Relaxed structures from a DFT study of CoH(PF3) adsorbed on Co(0001)

They can include metastable forms and reference structures, such as a clean host or a free molecule. Learned potentials proposed many of the starting structures, and made any amorphous part.

A slab (Co65F3HP, net moment 104.7 μB), relaxed in rev-vdW-DF2 with the first 32 atoms held:
70
Lattice="9.913 0 0 -4.9565 8.5849 0 0 0 22.5" pbc="T T F"
Co 0 1.431 6
Co 2.478 1.431 6
Co 4.957 1.431 6
Co 7.435 1.431 6
Co -1.239 3.577 6
Co 1.239 3.577 6
Co 3.717 3.577 6
Co 6.196 3.577 6
Co -2.478 5.723 6
Co 0 5.723 6
Co 2.478 5.723 6
Co 4.957 5.723 6
Co -3.717 7.87 6
Co -1.239 7.87 6
Co 1.239 7.87 6
Co 3.717 7.87 6
Co 1.239 0.715 8.001
Co 3.717 0.715 8.001
Co 6.196 0.715 8.001
Co 8.674 0.715 8.001
Co 0 2.862 8.001
Co 2.478 2.862 8.001
Co 4.957 2.862 8.001
Co 7.435 2.862 8.001
Co -1.239 5.008 8.001
Co 1.239 5.008 8.001
Co 3.717 5.008 8.001
Co 6.196 5.008 8.001
Co -2.478 7.154 8.001
Co 0 7.154 8.001
Co 2.478 7.154 8.001
Co 4.957 7.154 8.001
Co -0.005 1.438 10.045
Co 2.483 1.43 10.034
Co 7.434 1.426 10.047
Co -1.222 3.575 10.009
Co 3.715 3.572 10.03
Co 6.181 3.58 10.009
Co -2.477 5.72 10.037
Co 0 5.722 10.037
Co 2.479 5.715 10.043
Co 4.958 5.724 10.036
Co -3.717 7.87 10.034
Co -1.232 7.871 10.033
Co 1.245 7.871 10.038
Co 3.714 7.859 10.019
Co 4.967 1.431 10.052
Co 1.235 3.563 10.065
Co 7.426 2.936 11.936
Co 1.247 0.703 11.969
Co 3.729 0.711 11.976
Co 8.711 0.671 11.996
Co 2.528 2.853 12.036
Co 4.964 2.864 11.99
Co -1.237 5.021 11.972
Co 1.228 5.012 11.978
Co 3.724 5.004 11.971
Co 6.194 5.018 11.972
Co 2.48 7.128 11.983
Co 4.968 7.146 11.966
Co -2.471 7.157 11.969
Co -0.001 7.156 11.968
Co 6.184 0.717 12.055
Co -0.062 2.852 12.112
H 7.451 0.044 13.074
P 1.298 2.909 13.741
Co 7.608 1.683 13.773
F 1.307 1.759 14.848
F 1.304 4.109 14.798
F 7.705 2.356 15.382

A slab (Co65F3HP, net moment 104.9 μB), relaxed in rev-vdW-DF2 with the first 32 atoms held:
70
Lattice="9.913 0 0 -4.9565 8.5849 0 0 0 22.5" pbc="T T F"
Co 0 1.431 6
Co 2.478 1.431 6
Co 4.957 1.431 6
Co 7.435 1.431 6
Co -1.239 3.577 6
Co 1.239 3.577 6
Co 3.717 3.577 6
Co 6.196 3.577 6
Co -2.478 5.723 6
Co 0 5.723 6
Co 2.478 5.723 6
Co 4.957 5.723 6
Co -3.717 7.87 6
Co -1.239 7.87 6
Co 1.239 7.87 6
Co 3.717 7.87 6
Co 1.239 0.715 8.001
Co 3.717 0.715 8.001
Co 6.196 0.715 8.001
Co 8.674 0.715 8.001
Co 0 2.862 8.001
Co 2.478 2.862 8.001
Co 4.957 2.862 8.001
Co 7.435 2.862 8.001
Co -1.239 5.008 8.001
Co 1.239 5.008 8.001
Co 3.717 5.008 8.001
Co 6.196 5.008 8.001
Co -2.478 7.154 8.001
Co 0 7.154 8.001
Co 2.478 7.154 8.001
Co 4.957 7.154 8.001
Co 0.002 1.425 10.036
Co 2.486 1.428 10.05
Co 4.961 1.418 10.043
Co -1.232 3.57 10.043
Co 1.242 3.569 10.043
Co 3.7 3.586 10.012
Co 6.226 3.577 9.992
Co -2.472 5.723 10.034
Co 0.009 5.721 10.048
Co 2.49 5.72 10.046
Co 4.95 5.71 10.039
Co -3.715 7.864 10.035
Co -1.23 7.861 10.03
Co 3.718 7.868 10.033
Co 7.428 1.426 10.054
Co 1.241 7.867 10.052
Co 4.981 2.938 11.89
Co 1.23 0.711 11.977
Co 3.672 0.679 12.028
Co 8.667 0.712 11.974
Co 2.477 2.843 12.003
Co 0.002 2.85 11.981
Co 7.435 2.864 11.995
Co -1.241 5.002 11.977
Co 1.236 4.999 11.976
Co 6.214 5.016 11.963
Co -2.488 7.148 11.969
Co -0.001 7.133 12.003
Co 2.482 7.158 11.976
Co 4.959 7.158 11.969
Co 6.214 0.708 12.071
Co 3.714 5.008 12.104
H 4.97 0.086 13.164
Co 4.792 1.737 13.724
P 3.764 4.868 14.133
F 4.258 3.443 14.906
F 2.469 5.002 15.04
F 4.705 5.77 15.037

A slab (Co65F3HP, net moment 105 μB), relaxed in rev-vdW-DF2 with the first 32 atoms held:
70
Lattice="9.913 0 0 -4.9565 8.5849 0 0 0 22.5" pbc="T T F"
Co 0 1.431 6
Co 2.478 1.431 6
Co 4.957 1.431 6
Co 7.435 1.431 6
Co -1.239 3.577 6
Co 1.239 3.577 6
Co 3.717 3.577 6
Co 6.196 3.577 6
Co -2.478 5.723 6
Co 0 5.723 6
Co 2.478 5.723 6
Co 4.957 5.723 6
Co -3.717 7.87 6
Co -1.239 7.87 6
Co 1.239 7.87 6
Co 3.717 7.87 6
Co 1.239 0.715 8.001
Co 3.717 0.715 8.001
Co 6.196 0.715 8.001
Co 8.674 0.715 8.001
Co 0 2.862 8.001
Co 2.478 2.862 8.001
Co 4.957 2.862 8.001
Co 7.435 2.862 8.001
Co -1.239 5.008 8.001
Co 1.239 5.008 8.001
Co 3.717 5.008 8.001
Co 6.196 5.008 8.001
Co -2.478 7.154 8.001
Co 0 7.154 8.001
Co 2.478 7.154 8.001
Co 4.957 7.154 8.001
Co 0.001 1.427 10.035
Co 2.484 1.432 10.037
Co 4.964 1.418 10.044
Co 7.43 1.426 10.047
Co -1.233 3.571 10.042
Co 1.24 3.574 10.039
Co 3.707 3.583 10.017
Co 6.22 3.576 10.003
Co -2.473 5.724 10.037
Co 0.009 5.723 10.046
Co 2.491 5.721 10.048
Co 4.951 5.711 10.04
Co -3.714 7.865 10.037
Co -1.23 7.864 10.031
Co 3.72 7.868 10.034
Co 1.244 7.87 10.052
Co 4.985 2.919 11.917
Co 1.232 0.711 11.978
Co 3.673 0.697 12.017
Co 8.678 0.712 11.971
Co 2.471 2.843 11.987
Co 0.002 2.853 11.978
Co 7.44 2.863 11.989
Co -1.241 5.005 11.978
Co 1.233 5 11.977
Co 6.214 5.016 11.964
Co -0.003 7.145 11.991
Co -2.481 7.156 11.974
Co 2.483 7.155 11.977
Co 4.961 7.155 11.97
Co 6.216 0.698 12.073
Co 3.714 4.997 12.099
H 5.917 0.408 13.664
Co 4.829 1.635 13.742
P 3.771 4.799 14.125
F 3.977 3.294 14.86
F 4.894 5.477 15.017
F 2.547 5.177 15.061

A slab (Co65F3HP, net moment 104.8 μB), relaxed in rev-vdW-DF2 with the first 32 atoms held:
70
Lattice="9.913 0 0 -4.9565 8.5849 0 0 0 22.5" pbc="T T F"
Co 0 1.431 6
Co 2.478 1.431 6
Co 4.957 1.431 6
Co 7.435 1.431 6
Co -1.239 3.577 6
Co 1.239 3.577 6
Co 3.717 3.577 6
Co 6.196 3.577 6
Co -2.478 5.723 6
Co 0 5.723 6
Co 2.478 5.723 6
Co 4.957 5.723 6
Co -3.717 7.87 6
Co -1.239 7.87 6
Co 1.239 7.87 6
Co 3.717 7.87 6
Co 1.239 0.715 8.001
Co 3.717 0.715 8.001
Co 6.196 0.715 8.001
Co 8.674 0.715 8.001
Co 0 2.862 8.001
Co 2.478 2.862 8.001
Co 4.957 2.862 8.001
Co 7.435 2.862 8.001
Co -1.239 5.008 8.001
Co 1.239 5.008 8.001
Co 3.717 5.008 8.001
Co 6.196 5.008 8.001
Co -2.478 7.154 8.001
Co 0 7.154 8.001
Co 2.478 7.154 8.001
Co 4.957 7.154 8.001
Co 0.005 1.43 10.039
Co 2.483 1.422 10.037
Co 4.961 1.431 10.032
Co 7.438 1.429 10.043
Co -1.238 3.573 10.029
Co 1.24 3.577 10.035
Co 3.723 3.575 10.029
Co 6.204 3.577 10.034
Co -2.482 5.716 10.042
Co 0 5.739 10.038
Co 2.487 5.72 10.031
Co 4.964 5.723 10.034
Co -3.715 7.865 10.031
Co -1.222 7.854 10.04
Co 1.239 7.865 10.043
Co 3.722 7.866 10.045
Co 1.24 0.72 11.979
Co 3.71 0.723 11.97
Co 6.206 0.729 11.974
Co 8.682 0.718 11.98
Co 0.006 2.857 11.978
Co 2.48 2.859 11.971
Co 4.95 2.852 11.964
Co 7.44 2.857 11.986
Co -1.2 4.973 11.992
Co 1.244 4.993 11.969
Co 3.707 5.003 11.965
Co 6.147 4.978 12.035
Co -2.485 7.203 11.996
Co 2.498 7.152 11.975
Co 4.958 7.156 11.987
Co 0.024 7.164 12.108
H 6.03 4.931 13.662
Co -2.452 5.737 13.749
P 0.219 7.276 14.128
F 5.122 0.041 14.959
F 1.39 6.606 14.962
F -0.986 6.549 15.061

A slab (Co65F3HP, net moment 104.8 μB), relaxed in rev-vdW-DF2 with the first 32 atoms held:
70
Lattice="9.913 0 0 -4.9565 8.5849 0 0 0 22.5" pbc="T T F"
Co 0 1.431 6
Co 2.478 1.431 6
Co 4.957 1.431 6
Co 7.435 1.431 6
Co -1.239 3.577 6
Co 1.239 3.577 6
Co 3.717 3.577 6
Co 6.196 3.577 6
Co -2.478 5.723 6
Co 0 5.723 6
Co 2.478 5.723 6
Co 4.957 5.723 6
Co -3.717 7.87 6
Co -1.239 7.87 6
Co 1.239 7.87 6
Co 3.717 7.87 6
Co 1.239 0.715 8.001
Co 3.717 0.715 8.001
Co 6.196 0.715 8.001
Co 8.674 0.715 8.001
Co 0 2.862 8.001
Co 2.478 2.862 8.001
Co 4.957 2.862 8.001
Co 7.435 2.862 8.001
Co -1.239 5.008 8.001
Co 1.239 5.008 8.001
Co 3.717 5.008 8.001
Co 6.196 5.008 8.001
Co -2.478 7.154 8.001
Co 0 7.154 8.001
Co 2.478 7.154 8.001
Co 4.957 7.154 8.001
Co 0.005 1.43 10.039
Co 2.484 1.422 10.037
Co 4.961 1.431 10.032
Co 7.438 1.429 10.043
Co -1.238 3.574 10.03
Co 1.24 3.577 10.035
Co 3.723 3.575 10.029
Co 6.204 3.577 10.034
Co -2.481 5.716 10.043
Co 0 5.739 10.039
Co 2.487 5.721 10.031
Co 4.964 5.723 10.034
Co -3.716 7.865 10.03
Co -1.222 7.854 10.04
Co 1.239 7.865 10.043
Co 3.722 7.866 10.045
Co 1.24 0.72 11.979
Co 3.71 0.722 11.97
Co 6.206 0.729 11.974
Co 8.682 0.718 11.98
Co 0.006 2.857 11.978
Co 2.48 2.859 11.971
Co 4.95 2.852 11.964
Co 7.44 2.857 11.985
Co -1.2 4.974 11.994
Co 1.244 4.993 11.969
Co 3.707 5.003 11.965
Co 6.147 4.978 12.034
Co -2.485 7.204 11.995
Co 2.498 7.152 11.975
Co 4.957 7.156 11.988
Co 0.024 7.163 12.108
H 6.03 4.929 13.661
Co -2.455 5.74 13.749
P 0.229 7.259 14.128
F 5.182 0.02 14.967
F 1.377 6.542 14.955
F -0.999 6.569 15.06
